Relaxed point defects in Cu3RhCl6 (R3)

Each is one defect in a periodic cell, named by the atoms that it adds and removes. Nearby atoms may have rearranged, and its site needn't be the most stable one. Unless it was free, the lattice is the bulk crystal's, which may come from another functional.

One interstitial H atom (Cl30Cu15HRh5, charge +1), loosely relaxed in r2SCAN:
51
Lattice="0 -7.3004 -6.3153 9.4835 -5.4753 0 -3.1612 -9.1255 6.3153" pbc="T T T"
Cl 3.981 -10.859 -4.455
Cl 7.344 -13.051 -4.386
Cl 1.168 -9.033 -4.432
Cl 4.159 -7.503 -4.371
Rh 6.255 -14.669 -3.07
Rh 3.098 -9.159 -3.057
Rh 9.455 -9.081 -3.077
Cl 1.939 -14.742 -1.762
Cl -0.916 -12.846 -1.817
Cl 2.027 -10.822 -1.751
Cl 8.36 -10.721 -1.76
Cl 1.898 -3.757 -1.762
Cu 6.208 -18.366 -1.684
Cl 5.221 -16.315 -1.671
Cl 5.411 -12.92 -1.714
Cl -1.276 -9.396 -1.697
Cl 5.051 -9.288 -1.731
Cl 2.201 -7.415 -1.726
Cl 8.601 -7.351 -1.698
Cl 5.157 -5.301 -1.669
Cu 6.832 -16.314 -0.109
Cu 1.754 -13.645 0.046
Cu 3.122 -11.295 0.02
Cu 4.912 -8.075 0.013
Cu 7.615 -8.11 0.035
Cu 0.002 -5.765 -0.025
Cu 1.797 -2.603 0.031
Cu 4.45 -2.602 0.006
Cu -0.026 -16.687 0.076
Cu 4.519 -13.584 0.104
Cu -1.578 -13.484 0.123
Cu -1.349 -8.213 0.081
Cu 1.352 -8.126 0.088
Cu 6.288 -5.767 0.077
Cl 4.327 -18.08 1.821
Cl -2.373 -14.447 1.848
Cl 1.05 -5.767 1.831
Cl 4.015 -14.583 1.94
Cl 1.148 -12.778 1.891
Cl 7.507 -12.73 1.882
Cl 4.168 -11.258 1.882
Cl -2.078 -11.085 1.942
Cl 0.813 -9.108 1.898
Cl 7.089 -9.1 1.857
Cl 4.337 -7.217 1.884
H 4.009 -16.821 2.025
Rh -0.026 -7.357 3.227
Rh 3.086 -12.832 3.292
Cl 2.189 -11.047 4.521
Cl -1.116 -8.924 4.621
Cl 4.961 -12.88 4.73

One interstitial H atom (Cl30Cu15HRh5, charge -1), loosely relaxed in r2SCAN:
51
Lattice="0 -7.3004 -6.3153 9.4835 -5.4753 0 -3.1612 -9.1255 6.3153" pbc="T T T"
Cl 7.352 -12.983 -4.508
Cl 3.907 -10.858 -4.461
Cl 1.294 -8.812 -4.406
Rh 6.237 -14.538 -3.106
Rh 3.193 -9.086 -3.031
Cl 8.535 -10.888 -1.897
Cl 8.452 -7.412 -1.893
Cl 2.003 -3.588 -1.863
Cl 5.139 -16.171 -1.782
Cl -0.819 -12.829 -1.817
Cl 5.379 -12.755 -1.802
Cl -1.278 -9.166 -1.763
Cl 5.309 -5.395 -1.809
Cl 1.94 -14.838 -1.743
Cl 2.016 -10.687 -1.742
Cl 5.162 -9.344 -1.733
Cl 2.408 -7.313 -1.657
Cu 6.54 -6.004 -0.157
Cu 5.034 -19.081 -0.054
Cu 6.286 -16.716 -0.078
Cu -1.225 -7.768 -0.13
Cu 4.28 -2.691 -0.072
Cu 1.826 -13.609 -0.011
Cu -1.76 -13.516 -0.045
Cu 4.508 -13.523 -0.023
Cu 3.117 -11.233 -0.008
Cu 0.031 -5.291 0.048
Cu 5.234 -8.275 0.114
Cu 8.161 -8.326 0.067
Cu 1.404 -2.809 0.115
Cu -0.291 -16.884 0.172
Cu 1.412 -7.759 0.192
H 0.039 -3.692 0.501
Cl 4.374 -18.247 1.79
Cl 1.109 -16.671 1.847
Cl -2.204 -14.48 1.801
Cl 4.056 -14.524 1.801
Cl 1.201 -12.752 1.841
Cl 7.576 -12.653 1.827
Cl -2.156 -11.111 1.781
Cl 0.807 -9.094 1.829
Cl 4.356 -7.184 1.777
Cl 4.16 -11.153 1.858
Cl 7.051 -8.98 1.86
Cl 1.155 -5.873 1.86
Rh -3.155 -12.774 3.14
Rh 3.147 -12.833 3.199
Rh -0.01 -7.384 3.243
Cl 5.141 -12.922 4.477
Cl 2.235 -11.121 4.556
Cl -1.161 -8.946 4.629

One interstitial H atom (Cl30Cu15HRh5, atomic moments summing to 0.9 μB), loosely relaxed in r2SCAN:
51
Lattice="0 -7.3004 -6.3153 9.4835 -5.4753 0 -3.1612 -9.1255 6.3153" pbc="T T T"
Cl 7.413 -13.063 -4.526
Cl 3.893 -10.846 -4.509
Cl 1.224 -8.898 -4.398
Rh 6.296 -14.603 -3.11
Rh 3.159 -9.106 -3.07
Rh -0.004 -3.648 -3.137
Cl 5.184 -16.194 -1.761
Cl -0.842 -12.84 -1.783
Cl 5.439 -12.818 -1.83
Cl 8.477 -10.84 -1.844
Cl 2.05 -10.726 -1.757
Cl 5.157 -9.308 -1.81
Cl -1.225 -9.246 -1.772
Cl 8.49 -7.405 -1.832
Cl 5.256 -5.311 -1.803
Cl 1.976 -3.65 -1.818
Cl 1.937 -14.796 -1.746
Cl 2.37 -7.331 -1.703
Cu 5.025 -19.036 -0.05
Cu 6.395 -5.871 -0.089
Cu 6.312 -16.697 -0.031
Cu 1.844 -13.596 0.007
Cu -1.756 -13.532 0.004
Cu 4.54 -13.528 -0.033
Cu 3.141 -11.227 -0.006
Cu 5.108 -8.212 0.014
Cu -1.273 -8.039 -0.022
Cu 4.425 -2.594 -0.031
Cu -0.158 -16.736 0.054
Cu 8.054 -8.296 0.109
Cu 1.427 -7.969 0.1
Cu -0.018 -5.345 0.093
Cu 1.422 -2.836 0.13
H -0.005 -3.683 0.337
Cl 4.386 -18.202 1.805
Cl 1.052 -16.654 1.829
Cl -2.247 -14.493 1.84
Cl 4.03 -14.496 1.805
Cl 1.211 -12.683 1.835
Cl 7.583 -12.617 1.81
Cl -2.13 -11.131 1.828
Cl 4.195 -11.14 1.849
Cl 0.821 -9.062 1.849
Cl 4.402 -7.23 1.787
Cl 7.104 -9.085 1.903
Cl 1.14 -5.79 1.888
Rh 3.153 -12.785 3.194
Rh -0.012 -7.339 3.236
Cl 5.131 -12.896 4.49
Cl 2.275 -11.046 4.539
Cl -1.158 -8.94 4.554
